Relaxed surfaces of Sc2MoO6 (P321)

Miller indices refer to the conventional cell with roughly a = 8.7 Å, c = 4.8 Å. A slab's termination, or an adsorbate's site, needn't be the most stable one. Unless it was free, the lattice is the bulk crystal's, which may come from another functional.

A (11-21) slab (12 Mo, 72 O and 24 Sc atoms), relaxed in r2SCAN with the first 43 atoms held:
108
Lattice="9.9363 0 0 -1.5327 9.8173 0 0 0 27.5317" pbc="T T F"
Mo 7.258 0.74 11.427
Mo -0.387 7.286 11.428
O 2.674 2.101 11.599
O -0.759 5.422 11.652
O 5.169 8.751 11.73
Sc 7.381 4.371 11.858
Sc 3.18 7.967 11.858
O 1.352 6.884 12.12
Sc 0.89 1.04 12.176
O 5.334 3.802 12.213
O 8.899 0.234 12.271
Sc 4.573 1.889 12.385
Sc 1.161 4.809 12.385
Sc 6.863 8.018 12.731
O 6.354 6.016 12.796
O 0.318 2.963 12.924
O 2.514 9.681 12.854
Mo 4.581 5.351 13.036
O 6.504 1.289 13.098
O -1.053 7.665 13.183
O 2.934 4.45 13.383
O 3.954 7.048 13.647
O 7.849 3.865 13.885
O 1.652 0.484 14.042
O 0.27 5.18 14.3
O 3.912 1.979 14.376
Mo 3.436 0.145 14.646
Mo -0.388 3.416 14.644
O 6.234 8.69 14.581
O 4.964 4.777 14.816
O 8.992 1.609 14.948
O 1.531 8.098 14.87
Sc 7.003 0.826 15.075
Sc -0.265 7.047 15.075
O 3.642 9.559 15.338
Sc 3.18 3.715 15.394
O 7.624 6.478 15.431
O 1.253 2.909 15.489
Sc 6.863 4.564 15.602
Sc 3.451 7.485 15.602
Sc 0.75 0.876 15.948
O -1.292 8.692 16.014
O 6.337 2.539 16.071
O 1.694 8.264 7.472
O 5.59 4.734 7.564
O 3.948 9.702 7.822
O 7.669 6.403 7.936
O 1.599 3.325 8.196
O 6.931 2.668 8.33
O -1.448 9.266 8.347
Mo 7.149 4.768 8.38
O 2.759 6.117 8.415
Mo 3.242 8.142 8.361
O 8.983 4.124 8.547
O 4.968 7.363 8.708
Sc 5.193 1.725 8.782
Sc 0.934 5.221 8.832
O 3.016 1.063 8.913
Sc 7.025 8.186 9
Sc 0.35 9.034 8.965
Sc 8.736 2.089 9.123
Sc 4.346 5.378 9.375
O 4.06 3.322 9.466
O 0.146 6.998 9.593
O 7.829 0.285 9.664
Mo 2.259 2.566 9.686
O 6.516 5.039 10.03
O 2.605 8.545 9.959
O 0.605 1.763 10.138
O 1.694 4.394 10.442
O 5.536 1.201 10.673
O 7.716 7.594 10.819
O 7.927 2.509 10.981
O 0.008 9.102 11.077
O 3.982 6.052 11.294
O 2.669 5.665 16.146
O 8.813 3.967 16.297
Mo 6.894 8.027 16.259
O 2.738 0.509 16.405
O 5.233 7.113 16.572
O 6.218 9.715 16.872
O 0.226 6.593 17.043
O 3.906 3.058 17.196
O 2.613 7.912 17.517
O 6.224 4.643 17.595
O 0.077 1.591 17.718
Mo 5.847 2.847 18.003
Mo 1.964 6.164 17.97
O 7.255 7.517 18.022
O 1.334 4.338 18.16
Sc 1.981 9.816 18.212
O 5.37 0.905 18.275
Sc 9.259 3.747 18.433
Sc 5.386 6.533 18.534
O 7.492 2.391 18.657
Sc -0.754 7.113 18.722
Sc 7.207 0.091 18.844
O 3.551 5.561 18.784
Sc 3.013 3.424 18.908
O -0.005 9.164 18.875
O 8.632 5.33 19.226
Mo 0.604 0.994 19.317
O 2.593 1.482 19.324
O 1.162 6.747 19.441
O 5.02 8.2 19.379
O 4.983 3.295 19.51
O 9.095 0.131 19.906
O 0.404 2.58 20.103

A (10-10) slab (6 Mo, 36 O and 12 Sc atoms), relaxed in r2SCAN:
54
Lattice="4.7704 0 0 0 8.7162 0 0 0 30.6471" pbc="T T F"
O 3.618 0.19 7.211
O 1.256 7.706 7.934
O 1.722 1.829 8.389
Mo 2.518 0.188 8.471
Sc 0.295 6.738 9.362
O 3.247 7.341 9.61
O 3.955 4.515 9.833
O 3.536 1.173 9.944
Sc 2.624 2.9 9.854
O 0.965 8.184 10.642
O 1.348 5.453 10.66
O 1.042 2.766 11.037
Sc 0.018 0.986 11.544
Mo 0.022 4.354 11.507
Sc 2.429 7.06 11.504
O 3.543 2.967 11.996
O 3.817 5.698 12.347
O 3.431 8.526 12.544
O 1.01 4.403 13.162
O 1.261 1.229 13.309
O 1.347 7.233 13.365
Sc 2.334 2.943 13.714
Mo 2.364 8.62 14.151
Sc 0.035 5.881 14.331
O 3.454 1.41 14.7
O 3.419 4.344 14.9
O 3.489 7.372 15.032
O 1.281 3.014 15.615
O 1.351 8.702 15.747
O 1.316 5.768 15.947
Sc 4.736 1.522 16.316
Mo 2.407 4.262 16.496
Sc 2.437 7.301 16.933
O 3.423 2.875 17.282
O 3.509 5.587 17.338
O 3.761 0.045 17.485
O 1.34 4.168 18.104
O 0.953 1.34 18.3
O 1.228 7.325 18.651
Sc 2.341 2.701 19.143
Sc 4.752 5.344 19.103
Mo 4.748 8.712 19.14
O 3.728 7.125 19.61
O 3.423 1.095 19.987
O 3.805 3.826 20.005
O 1.234 5.531 20.703
O 0.815 0.157 20.814
Sc 2.147 7.258 20.793
O 1.524 2.983 21.037
Sc 4.476 2.38 21.285
Mo 2.253 4.546 22.176
O 3.048 6.187 22.258
O 3.514 3.348 22.713
O 1.152 4.548 23.436

A (10-11) slab (9 Mo, 54 O and 18 Sc atoms), relaxed in r2SCAN with the first 32 atoms held:
81
Lattice="8.7162 0 0 4.3581 8.9295 0 0 0 27.0401" pbc="T T F"
O 3.01 1.823 11.483
O 5.752 1.756 11.525
Sc 6.123 3.823 11.493
O 3.01 5.822 11.503
O 5.752 5.889 11.461
O 8.572 5.865 11.767
Sc 7.12 7.434 12.032
Sc 1.297 1.924 12.692
Mo 4.358 1.695 12.836
O 5.642 8.711 12.778
O 8.671 8.712 12.772
O 4.521 3.601 12.901
O 11.628 8.472 12.929
O 10.156 3.967 12.966
O 7.42 3.756 13.099
Sc 3.193 5.097 13.509
Mo 8.716 5.097 13.509
O 7.42 6.438 13.919
O 2.911 1.722 14.089
O 10.156 6.227 14.052
O 4.521 6.593 14.117
O 5.642 1.483 14.24
O 8.671 1.482 14.246
Mo 4.358 8.499 14.182
Sc 10.013 8.27 14.326
Sc 7.12 2.759 14.986
O 8.572 4.329 15.251
O 3.01 4.372 15.515
Sc 6.123 6.371 15.525
O 5.752 8.438 15.493
O 11.726 8.371 15.535
O 5.752 4.305 15.558
O 7.45 8.225 7.57
O 8.27 3.455 7.712
Sc 7.189 5.089 8.465
O 5.607 6.386 8.636
O 8.056 0.906 8.706
O 1.711 1.564 8.705
Sc 5.491 8.51 8.741
O 8.655 6.302 8.801
O 4.545 1.171 8.856
O 2.949 5.9 8.952
Mo 8.516 8.372 8.985
Mo 8.769 2.518 9.176
Sc 3.212 2.619 9.669
O 10.202 3.734 9.803
O 4.654 4.08 9.923
O 7.475 3.842 9.961
O 10.087 7.974 10.01
Mo 4.283 5.99 10.121
O 7.146 8.348 10.155
Sc 9.997 5.755 10.255
O 4.357 7.889 10.295
Sc 7.2 0.275 11.003
O 8.63 1.784 11.042
O 8.661 8.427 15.848
Sc 2.828 0.992 16.162
O 4.305 2.326 16.798
Sc 10.023 4.34 16.755
O 7.366 2.063 16.891
Mo 4.308 4.248 16.945
O 1.354 2.261 16.991
O 4.587 6.177 16.967
O 10.207 6.45 17.012
O 7.429 6.331 17.104
Sc 11.958 7.666 17.38
Mo 8.858 7.558 17.693
O 3.165 0.044 18.046
Sc 5.857 1.863 18.065
O 2.939 4.384 18.067
O 0.119 0.054 18.211
O 10.275 8.718 18.164
O 5.631 3.953 18.315
O 8.738 3.991 18.43
Mo 8.82 2.142 18.53
Sc 6.996 5.416 18.86
O 8.626 6.784 19.264
Sc 6.039 8.586 19.332
O 7.313 1.977 19.494
O 1.301 1.701 19.765
O 5.935 6.731 19.753

A (01-11) slab (9 Mo, 54 O and 18 Sc atoms), relaxed in r2SCAN with the first 32 atoms held:
81
Lattice="8.7162 0 0 -4.3581 8.9295 0 0 0 26.8631" pbc="T T F"
O 7.276 2.554 11.124
O -2.911 7.069 11.104
Sc 1.596 0.211 11.348
O 1.296 2.343 11.257
O 4.195 2.455 11.483
Sc 2.593 3.823 11.887
O 4.195 5.19 12.291
Sc 1.596 7.434 12.426
O 1.296 5.302 12.516
O -1.44 5.091 12.65
O 5.805 0.576 12.67
O 0.046 0.332 12.819
O 3.075 0.337 12.821
Sc 7.42 1.924 13.087
Mo 4.358 1.696 13.232
O 2.964 2.907 13.74
O 5.706 2.974 13.697
O 0.144 3.194 13.849
Mo 0 5.097 13.903
Sc 5.523 5.097 13.903
O 0.144 7 13.958
O -3.01 7.22 14.109
O 2.964 7.287 14.067
Mo 4.358 8.498 14.575
Sc -1.297 8.27 14.72
O 4.404 0.933 14.987
O 7.433 0.927 14.985
O 1.447 0.688 15.136
O -1.44 5.103 15.157
O 1.296 4.891 15.29
Sc 1.596 2.759 15.38
O 4.195 5.004 15.515
O -0.562 8.89 7.439
Sc 2.743 1.574 8.235
O 1.233 2.947 8.335
O 4.138 2.757 8.413
O 1.461 6.978 8.435
O 7.283 2.531 8.608
Sc 1.597 4.927 8.755
O -1.166 6.605 8.797
O 4.226 6.654 8.857
Mo -0.116 8.026 8.937
Sc 2.967 8.236 9.307
O 5.678 0.42 9.486
O 0.202 0.654 9.66
O 2.971 0.326 9.799
Mo -0.123 2.524 9.788
Sc 5.468 2.472 9.776
O 0.141 4.459 9.993
O 2.944 4.738 10.106
O 5.746 4.66 10.074
Mo 4.501 5.905 10.475
Sc -1.176 5.825 10.741
O 0.12 7.315 10.92
O 3.076 7.362 11.041
Sc 2.527 6.427 15.886
O 4.192 7.754 16.339
Sc 5.897 0.934 16.428
O -0.028 2.922 16.749
O -1.373 7.697 16.712
O 1.305 7.874 16.731
O 2.999 2.871 16.847
O 5.773 3.127 16.801
Sc -1.339 4.644 17.102
Mo 4.412 4.262 17.278
O 2.949 5.569 17.71
Sc -3.01 7.744 17.728
O 5.673 5.587 17.765
O 0.128 5.712 17.88
O 7.326 0.916 18.117
O 4.499 0.66 18.206
Mo 0.062 7.729 18.305
O 1.246 0.802 18.435
Mo -0.187 2.17 18.371
Sc 2.942 2.003 18.631
O 4.092 3.64 18.986
Sc 1.606 5.173 19.038
O -1.181 3.445 19.059
O -1.464 7.623 19.218
O 1.366 3.161 19.32
O 1.241 7.181 19.543
